Relaxed structures from a DFT study of the Si vacancy at the Frank partial of interstitial type in Si (Fd-3m)

They can include metastable forms and reference structures, such as a clean host or a free molecule. Learned potentials proposed many of the starting structures, and made any amorphous part.

The defect in the dipole's cell (Si623, charge -1, net moment 1 μB), relaxed in r2SCAN:
623
Lattice="20.0514 -20.3168 -0.0005 20.2121 20.3168 -0.0013 0 0 15.3992" pbc="T T T"
Si 25.365 -12.39 0.015
Si 25.378 -10.047 0.045
Si 18.658 -9.75 0.018
Si 14.122 -9.165 0.009
Si 20.905 -9.004 0.032
Si 14.137 -6.772 0.042
Si 30.142 3.957 0.035
Si 23.343 5.909 0.044
Si 30.072 6.414 0.012
Si 25.584 6.773 0.022
Si 18.8 9.031 0.031
Si 21.051 9.775 0.009
Si 14.324 10.07 0.049
Si 14.329 12.415 0.02
Si 16.596 13.013 0.011
Si 27.661 -9.516 0.084
Si 27.654 -7.134 0.089
Si 20.926 -6.654 0.064
Si 29.915 -6.549 0.093
Si 23.203 -5.967 0.075
Si 16.371 -5.895 0.06
Si 29.926 -4.153 0.12
Si 23.248 -3.592 0.105
Si 16.383 -3.515 0.104
Si 25.53 -2.883 0.117
Si 11.799 -2.812 0.116
Si 18.661 -2.734 0.104
Si 20.974 0.381 0.136
Si 21.047 2.753 0.097
Si 27.97 2.77 0.082
Si 23.332 3.528 0.081
Si 16.46 3.609 0.12
Si 16.502 5.986 0.084
Si 9.783 6.564 0.119
Si 18.782 6.678 0.062
Si 12.047 7.147 0.102
Si 12.042 9.53 0.081
Si 25.511 -0.464 0.196
Si 18.704 -0.361 0.157
Si 14.172 2.898 0.153
Si 9.763 4.167 0.169
Si 27.799 0.28 0.273
Si 14.177 0.476 0.264
Si 11.915 -0.293 0.42
Si 8.294 -1.342 1.478
Si 6.006 -1.138 1.61
Si 5.948 1.124 1.667
Si 22.07 18.352 1.749
Si 19.723 -19.135 1.774
Si 6.386 -4.777 1.843
Si 8.502 -3.638 1.841
Si 35.567 -1.743 1.811
Si 33.376 -0.834 1.804
Si 33.184 1.507 1.803
Si 3.838 1.956 1.756
Si 37.786 1.995 1.767
Si 22.121 16.01 1.842
Si 19.923 19.172 1.779
Si 24.124 -16.061 1.878
Si 17.574 -15.98 1.861
Si 19.769 -15.194 1.871
Si 26.448 -13.252 1.939
Si 13.119 -13.156 1.889
Si 19.766 -12.862 1.906
Si 15.297 -12.205 1.903
Si 22 -12.135 1.92
Si 15.291 -9.855 1.932
Si 10.817 -9.582 1.896
Si 17.515 -9.004 1.947
Si 10.86 -7.201 1.89
Si 33.305 -4.716 1.901
Si 35.553 -4.099 1.885
Si 31.541 3.375 1.887
Si 6.368 4.739 1.899
Si 33.404 4.857 1.875
Si 26.745 6.02 1.941
Si 28.88 7.16 1.883
Si 22.201 9.031 1.936
Si 28.911 9.552 1.889
Si 24.433 9.881 1.915
Si 17.696 12.176 1.919
Si 24.433 12.24 1.885
Si 19.934 12.896 1.898
Si 26.619 13.211 1.867
Si 13.243 13.274 1.941
Si 19.922 15.23 1.863
Si 28.744 -10.438 2.012
Si 22.022 -9.799 1.954
Si 24.298 -9.169 1.971
Si 30.996 -7.492 2.004
Si 24.322 -6.803 1.996
Si 17.525 -6.645 1.981
Si 26.604 -6.175 2.014
Si 12.98 -6.031 1.97
Si 19.785 -5.874 1.992
Si 26.655 -3.758 2.033
Si 12.968 -3.594 2.031
Si 19.814 -3.512 2.025
Si 22.099 -2.785 2.03
Si 15.229 -2.732 2.038
Si 24.49 2.74 2.005
Si 17.604 2.803 2.047
Si 19.895 3.534 2.022
Si 26.768 3.582 1.976
Si 19.925 5.899 1.988
Si 13.114 6.212 2.032
Si 22.191 6.668 1.967
Si 15.394 6.834 2.007
Si 8.7 7.499 2.029
Si 15.412 9.2 1.975
Si 17.684 9.836 1.952
Si 10.958 10.447 2.007
Si 28.939 -3.091 2.064
Si 22.1 -0.408 2.063
Si 24.349 0.346 2.074
Si 17.573 0.426 2.099
Si 10.797 3.158 2.129
Si 13.076 3.804 2.069
Si 28.983 -0.604 2.221
Si 15.306 -0.336 2.162
Si 10.873 0.719 2.422
Si 8.822 -0.07 3.339
Si 5.024 -1.93 3.556
Si 7.147 1.594 3.588
Si 34.616 1.99 3.594
Si 20.744 -18.337 3.703
Si 2.868 -1.158 3.663
Si 36.78 -1.108 3.686
Si 2.83 1.156 3.679
Si 36.769 1.203 3.677
Si 30.113 4.017 3.732
Si 18.873 18.374 3.686
Si 20.84 -15.995 3.792
Si 23.056 -15.26 3.806
Si 16.517 -15.199 3.805
Si 16.456 -12.882 3.827
Si 23.087 -12.946 3.843
Si 18.665 -12.082 3.837
Si 11.962 -10.235 3.825
Si 9.709 -6.546 3.804
Si 5.179 -4.221 3.758
Si 9.726 -4.154 3.789
Si 32.259 -3.894 3.847
Si 32.476 -1.597 3.805
Si 7.449 3.88 3.821
Si 34.57 4.28 3.804
Si 30.05 6.453 3.764
Si 32.137 7.716 3.809
Si 25.593 9.164 3.839
Si 27.758 10.224 3.809
Si 21.048 12.118 3.824
Si 27.793 12.594 3.794
Si 23.264 12.918 3.806
Si 16.6 13.006 3.827
Si 23.221 15.241 3.77
Si 16.61 15.333 3.781
Si 18.84 16.031 3.78
Si 25.365 -12.39 3.864
Si 25.379 -10.046 3.894
Si 18.663 -9.744 3.869
Si 27.662 -9.515 3.931
Si 14.123 -9.161 3.858
Si 20.91 -8.999 3.883
Si 27.657 -7.132 3.935
Si 14.137 -6.769 3.892
Si 20.93 -6.65 3.913
Si 29.92 -6.556 3.934
Si 23.207 -5.964 3.923
Si 16.372 -5.893 3.911
Si 23.248 -3.59 3.95
Si 21.052 2.753 3.947
Si 27.937 2.788 3.894
Si 23.337 3.527 3.927
Si 23.345 5.908 3.892
Si 16.502 5.986 3.934
Si 18.781 6.678 3.911
Si 25.587 6.77 3.864
Si 18.8 9.032 3.878
Si 12.041 9.532 3.932
Si 21.051 9.775 3.858
Si 14.325 10.069 3.898
Si 14.331 12.414 3.865
Si 29.94 -4.165 3.954
Si 16.385 -3.513 3.956
Si 25.531 -2.88 3.96
Si 11.798 -2.812 3.966
Si 18.664 -2.732 3.957
Si 25.459 -0.462 4.003
Si 18.713 -0.359 4.016
Si 30.581 -0.241 4.027
Si 27.695 0.289 4.041
Si 20.989 0.38 3.999
Si 14.171 2.898 4.003
Si 16.459 3.609 3.971
Si 9.762 4.166 4.019
Si 9.783 6.564 3.969
Si 12.047 7.148 3.953
Si 14.175 0.476 4.116
Si 11.912 -0.293 4.271
Si 8.29 -1.342 5.327
Si 6.001 -1.14 5.46
Si 5.941 1.122 5.517
Si 31.512 1.415 5.479
Si 19.723 -19.139 5.622
Si 35.868 -1.931 5.65
Si 33.775 -1.085 5.641
Si 33.772 1.179 5.555
Si 3.831 1.955 5.606
Si 37.79 2 5.616
Si 22.057 18.354 5.591
Si 19.903 19.165 5.615
Si 24.123 -16.062 5.728
Si 17.589 -15.978 5.724
Si 19.779 -15.194 5.728
Si 13.103 -13.181 5.738
Si 10.815 -9.578 5.745
Si 10.858 -7.198 5.739
Si 6.385 -4.777 5.691
Si 35.63 -4.229 5.738
Si 8.501 -3.638 5.69
Si 31.237 3.692 5.735
Si 6.367 4.739 5.749
Si 33.346 4.819 5.721
Si 28.889 7.152 5.703
Si 28.913 9.548 5.721
Si 24.433 12.239 5.733
Si 19.935 12.894 5.745
Si 26.619 13.211 5.713
Si 19.924 15.227 5.707
Si 22.122 16.011 5.689
Si 26.448 -13.251 5.788
Si 19.769 -12.863 5.758
Si 15.284 -12.211 5.753
Si 22.002 -12.138 5.772
Si 15.285 -9.858 5.782
Si 22.02 -9.803 5.805
Si 24.293 -9.177 5.821
Si 17.513 -9.005 5.797
Si 24.313 -6.814 5.845
Si 17.527 -6.645 5.832
Si 12.979 -6.029 5.819
Si 19.79 -5.872 5.842
Si 33.34 -4.733 5.768
Si 26.779 3.592 5.82
Si 19.926 5.9 5.837
Si 26.75 6.026 5.789
Si 22.192 6.669 5.815
Si 22.202 9.032 5.784
Si 15.413 9.2 5.824
Si 17.685 9.841 5.796
Si 24.434 9.88 5.762
Si 17.695 12.183 5.757
Si 13.256 13.261 5.8
Si 28.745 -10.435 5.861
Si 31.002 -7.483 5.856
Si 26.591 -6.195 5.86
Si 26.631 -3.791 5.879
Si 12.967 -3.592 5.881
Si 19.822 -3.508 5.876
Si 28.908 -3.169 5.895
Si 22.112 -2.78 5.88
Si 15.228 -2.731 5.888
Si 28.997 -0.734 5.896
Si 22.143 -0.404 5.926
Si 17.573 0.427 5.95
Si 24.414 0.352 5.947
Si 24.505 2.746 5.851
Si 17.605 2.804 5.897
Si 19.897 3.534 5.871
Si 13.076 3.803 5.919
Si 13.114 6.212 5.881
Si 15.395 6.835 5.857
Si 8.7 7.501 5.879
Si 10.959 10.453 5.858
Si 15.306 -0.335 6.012
Si 10.796 3.157 5.979
Si 10.868 0.718 6.274
Si 8.814 -0.071 7.191
Si 30.912 0.122 7.302
Si 5.017 -1.934 7.406
Si 7.136 1.592 7.441
Si 32.56 -1.56 7.545
Si 2.858 -1.162 7.511
Si 2.826 1.153 7.532
Si 34.701 1.964 7.508
Si 20.739 -18.342 7.559
Si 20.845 -15.999 7.647
Si 16.489 -15.208 7.647
Si 5.181 -4.226 7.609
Si 9.724 -4.153 7.639
Si 36.855 -1.127 7.575
Si 36.842 1.187 7.561
Si 34.536 4.254 7.641
Si 27.793 12.591 7.639
Si 23.221 15.24 7.62
Si 18.86 16.02 7.639
Si 18.933 18.363 7.57
Si 23.06 -15.263 7.659
Si 16.448 -12.888 7.676
Si 23.088 -12.948 7.694
Si 25.366 -12.389 7.715
Si 18.66 -12.087 7.686
Si 11.963 -10.224 7.675
Si 25.381 -10.045 7.744
Si 18.661 -9.746 7.719
Si 14.123 -9.155 7.708
Si 20.909 -8.999 7.732
Si 14.138 -6.765 7.742
Si 9.708 -6.545 7.654
Si 32.255 -3.854 7.677
Si 7.448 3.877 7.67
Si 29.99 4.181 7.657
Si 23.347 5.91 7.741
Si 30.006 6.562 7.66
Si 25.588 6.773 7.714
Si 32.136 7.732 7.662
Si 18.801 9.036 7.726
Si 25.593 9.167 7.689
Si 21.053 9.775 7.708
Si 27.761 10.219 7.652
Si 21.049 12.117 7.674
Si 14.338 12.403 7.723
Si 23.266 12.917 7.656
Si 16.615 12.969 7.694
Si 16.645 15.283 7.663
Si 27.664 -9.513 7.781
Si 27.659 -7.129 7.785
Si 20.933 -6.648 7.763
Si 29.923 -6.545 7.791
Si 23.212 -5.96 7.773
Si 16.373 -5.891 7.76
Si 29.938 -4.147 7.812
Si 23.261 -3.582 7.801
Si 16.386 -3.511 7.805
Si 25.551 -2.877 7.81
Si 11.797 -2.812 7.816
Si 18.665 -2.731 7.805
Si 20.998 0.382 7.845
Si 21.056 2.756 7.795
Si 27.942 2.815 7.757
Si 23.343 3.528 7.774
Si 16.461 3.611 7.821
Si 16.503 5.988 7.784
Si 9.781 6.562 7.818
Si 18.783 6.681 7.76
Si 12.045 7.146 7.802
Si 12.041 9.528 7.781
Si 14.326 10.06 7.751
Si 25.607 -0.453 7.861
Si 18.719 -0.358 7.863
Si 27.94 0.286 7.898
Si 14.172 2.899 7.853
Si 9.76 4.164 7.869
Si 14.174 0.477 7.965
Si 11.912 -0.294 8.12
Si 8.279 -1.345 9.178
Si 5.989 -1.141 9.313
Si 31.445 1.384 9.25
Si 5.93 1.121 9.373
Si 33.718 1.165 9.405
Si 19.744 -19.14 9.499
Si 6.386 -4.787 9.545
Si 8.499 -3.641 9.542
Si 35.848 -1.933 9.496
Si 33.744 -1.097 9.477
Si 3.816 1.951 9.467
Si 37.814 1.992 9.506
Si 22.13 16.008 9.545
Si 22.079 18.351 9.46
Si 19.934 19.165 9.496
Si 24.125 -16.067 9.58
Si 17.576 -15.983 9.566
Si 19.77 -15.197 9.574
Si 26.447 -13.253 9.638
Si 13.097 -13.191 9.584
Si 19.766 -12.866 9.607
Si 15.277 -12.216 9.601
Si 21.999 -12.139 9.621
Si 15.282 -9.861 9.631
Si 10.814 -9.572 9.598
Si 17.51 -9.008 9.646
Si 10.858 -7.194 9.59
Si 33.328 -4.719 9.605
Si 35.624 -4.234 9.584
Si 31.218 3.672 9.561
Si 6.368 4.737 9.599
Si 33.329 4.804 9.567
Si 26.74 6.03 9.645
Si 28.853 7.208 9.593
Si 22.204 9.033 9.637
Si 28.897 9.583 9.593
Si 24.438 9.879 9.617
Si 17.704 12.165 9.624
Si 24.434 12.238 9.587
Si 19.94 12.89 9.6
Si 26.626 13.197 9.57
Si 13.251 13.27 9.643
Si 19.934 15.222 9.568
Si 28.744 -10.438 9.71
Si 22.019 -9.804 9.654
Si 24.293 -9.177 9.671
Si 31.001 -7.49 9.704
Si 24.314 -6.813 9.696
Si 17.525 -6.647 9.68
Si 26.594 -6.195 9.712
Si 12.979 -6.027 9.67
Si 19.787 -5.873 9.691
Si 26.634 -3.788 9.732
Si 12.968 -3.591 9.73
Si 19.821 -3.509 9.724
Si 22.11 -2.782 9.727
Si 15.23 -2.731 9.737
Si 24.497 2.742 9.704
Si 17.609 2.805 9.746
Si 19.902 3.538 9.721
Si 26.762 3.586 9.682
Si 19.928 5.904 9.689
Si 13.113 6.212 9.731
Si 22.198 6.669 9.668
Si 15.394 6.833 9.708
Si 8.699 7.499 9.728
Si 15.413 9.197 9.678
Si 17.688 9.829 9.654
Si 10.959 10.448 9.706
Si 28.914 -3.151 9.769
Si 22.157 -0.406 9.762
Si 24.44 0.343 9.772
Si 17.576 0.428 9.796
Si 10.796 3.157 9.828
Si 13.075 3.804 9.769
Si 15.307 -0.335 9.86
Si 28.87 -0.711 9.983
Si 10.87 0.718 10.12
Si 8.819 -0.071 11.035
Si 30.851 0.083 11.064
Si 5.018 -1.933 11.267
Si 7.146 1.593 11.284
Si 20.726 -18.344 11.443
Si 32.523 -1.565 11.382
Si 2.859 -1.161 11.384
Si 36.822 -1.128 11.43
Si 2.817 1.153 11.402
Si 36.784 1.185 11.417
Si 34.627 1.949 11.377
Si 18.908 18.367 11.426
Si 20.842 -16.001 11.493
Si 23.057 -15.264 11.505
Si 16.481 -15.215 11.491
Si 16.441 -12.895 11.522
Si 23.085 -12.95 11.543
Si 18.653 -12.092 11.534
Si 11.962 -10.228 11.523
Si 9.709 -6.547 11.508
Si 5.18 -4.225 11.461
Si 9.725 -4.155 11.49
Si 32.245 -3.86 11.527
Si 7.45 3.878 11.52
Si 29.983 4.16 11.499
Si 34.527 4.246 11.485
Si 30.006 6.546 11.508
Si 32.132 7.726 11.508
Si 25.595 9.163 11.547
Si 27.765 10.212 11.537
Si 21.049 12.118 11.531
Si 27.796 12.586 11.508
Si 23.265 12.918 11.51
Si 16.611 12.975 11.547
Si 23.22 15.242 11.477
Si 16.637 15.29 11.515
Si 18.854 16.023 11.489
Si 25.364 -12.393 11.564
Si 25.377 -10.049 11.594
Si 18.656 -9.752 11.568
Si 27.66 -9.519 11.631
Si 14.122 -9.157 11.558
Si 20.904 -9.005 11.581
Si 27.653 -7.138 11.637
Si 14.138 -6.766 11.591
Si 20.926 -6.654 11.612
Si 29.919 -6.562 11.639
Si 23.203 -5.969 11.624
Si 16.373 -5.892 11.609
Si 21.059 2.755 11.648
Si 27.916 2.807 11.623
Si 23.347 3.525 11.633
Si 23.35 5.907 11.596
Si 16.503 5.987 11.635
Si 18.782 6.682 11.614
Si 25.592 6.769 11.578
Si 18.8 9.036 11.586
Si 12.041 9.531 11.632
Si 21.053 9.776 11.561
Si 14.324 10.068 11.6
Si 14.333 12.414 11.571
Si 29.932 -4.172 11.667
Si 23.245 -3.593 11.65
Si 16.387 -3.512 11.654
Si 25.53 -2.894 11.665
Si 11.798 -2.813 11.666
Si 18.666 -2.731 11.654
Si 25.517 -0.471 11.741
Si 18.722 -0.359 11.706
Si 21.003 0.381 11.684
Si 14.172 2.899 11.701
Si 16.461 3.61 11.669
Si 9.762 4.165 11.719
Si 9.782 6.564 11.669
Si 12.046 7.148 11.652
Si 27.772 0.279 11.828
Si 14.174 0.477 11.812
Si 11.912 -0.293 11.968
Si 8.297 -1.342 13.027
Si 31.29 1.293 13.103
Si 6.009 -1.14 13.161
Si 5.951 1.122 13.219
Si 33.676 -1.08 13.341
Si 33.59 1.179 13.275
Si 3.843 1.956 13.311
Si 22.046 18.356 13.32
Si 19.678 -19.138 13.366
Si 24.125 -16.061 13.428
Si 17.575 -15.986 13.407
Si 19.769 -15.201 13.418
Si 13.09 -13.202 13.429
Si 15.272 -12.223 13.449
Si 10.859 -7.202 13.442
Si 6.386 -4.777 13.395
Si 35.614 -4.215 13.432
Si 8.502 -3.638 13.392
Si 35.792 -1.909 13.354
Si 37.728 1.989 13.38
Si 31.22 3.607 13.381
Si 6.369 4.74 13.448
Si 33.319 4.792 13.408
Si 24.434 12.239 13.436
Si 26.619 13.211 13.421
Si 19.92 15.23 13.423
Si 22.118 16.013 13.398
Si 19.889 19.167 13.363
Si 26.449 -13.251 13.488
Si 19.761 -12.87 13.455
Si 21.994 -12.145 13.47
Si 15.28 -9.867 13.48
Si 22.012 -9.811 13.503
Si 10.817 -9.584 13.451
Si 24.284 -9.189 13.52
Si 17.508 -9.011 13.496
Si 24.298 -6.83 13.546
Si 17.523 -6.65 13.53
Si 12.979 -6.032 13.52
Si 19.786 -5.876 13.541
Si 33.322 -4.708 13.459
Si 19.926 5.899 13.538
Si 26.752 6.02 13.508
Si 22.192 6.668 13.516
Si 28.902 7.129 13.489
Si 22.202 9.031 13.486
Si 15.412 9.201 13.527
Si 28.919 9.531 13.467
Si 17.683 9.844 13.51
Si 24.434 9.88 13.466
Si 17.693 12.187 13.486
Si 19.933 12.897 13.454
Si 13.247 13.279 13.494
Si 28.744 -10.435 13.561
Si 30.999 -7.486 13.559
Si 26.573 -6.219 13.564
Si 26.599 -3.823 13.585
Si 12.968 -3.594 13.58
Si 19.818 -3.512 13.575
Si 28.865 -3.198 13.606
Si 22.106 -2.782 13.581
Si 15.228 -2.732 13.586
Si 22.127 -0.404 13.619
Si 24.395 0.346 13.65
Si 17.572 0.426 13.64
Si 24.502 2.741 13.568
Si 17.605 2.803 13.595
Si 19.896 3.534 13.569
Si 26.78 3.586 13.561
Si 13.077 3.804 13.618
Si 13.114 6.212 13.581
Si 15.395 6.836 13.557
Si 8.7 7.501 13.578
Si 10.959 10.451 13.558
Si 15.305 -0.336 13.706
Si 10.798 3.158 13.678
Si 28.771 -0.787 13.783
Si 10.875 0.719 13.971
Si 8.825 -0.07 14.888
Si 30.629 0.013 14.947
Si 5.028 -1.931 15.107
Si 7.152 1.594 15.137
Si 32.394 -1.531 15.219
Si 2.873 -1.158 15.218
Si 2.836 1.155 15.232
Si 20.75 -18.338 15.26
Si 20.84 -15.996 15.342
Si 16.497 -15.212 15.331
Si 5.18 -4.222 15.31
Si 9.727 -4.154 15.339
Si 36.739 -1.106 15.306
Si 36.652 1.203 15.295
Si 34.457 1.966 15.288
Si 34.543 4.269 15.322
Si 27.793 12.594 15.348
Si 23.221 15.241 15.322
Si 18.833 16.036 15.343
Si 18.843 18.382 15.295
Si 23.056 -15.26 15.356
Si 16.444 -12.892 15.369
Si 23.086 -12.946 15.392
Si 18.655 -12.089 15.383
Si 11.963 -10.243 15.375
Si 9.71 -6.546 15.355
Si 32.239 -3.84 15.377
Si 7.451 3.88 15.37
Si 32.139 7.706 15.365
Si 25.592 9.167 15.393
Si 27.758 10.225 15.371
Si 21.048 12.117 15.377
Si 23.264 12.918 15.357
Si 16.605 15.342 15.388
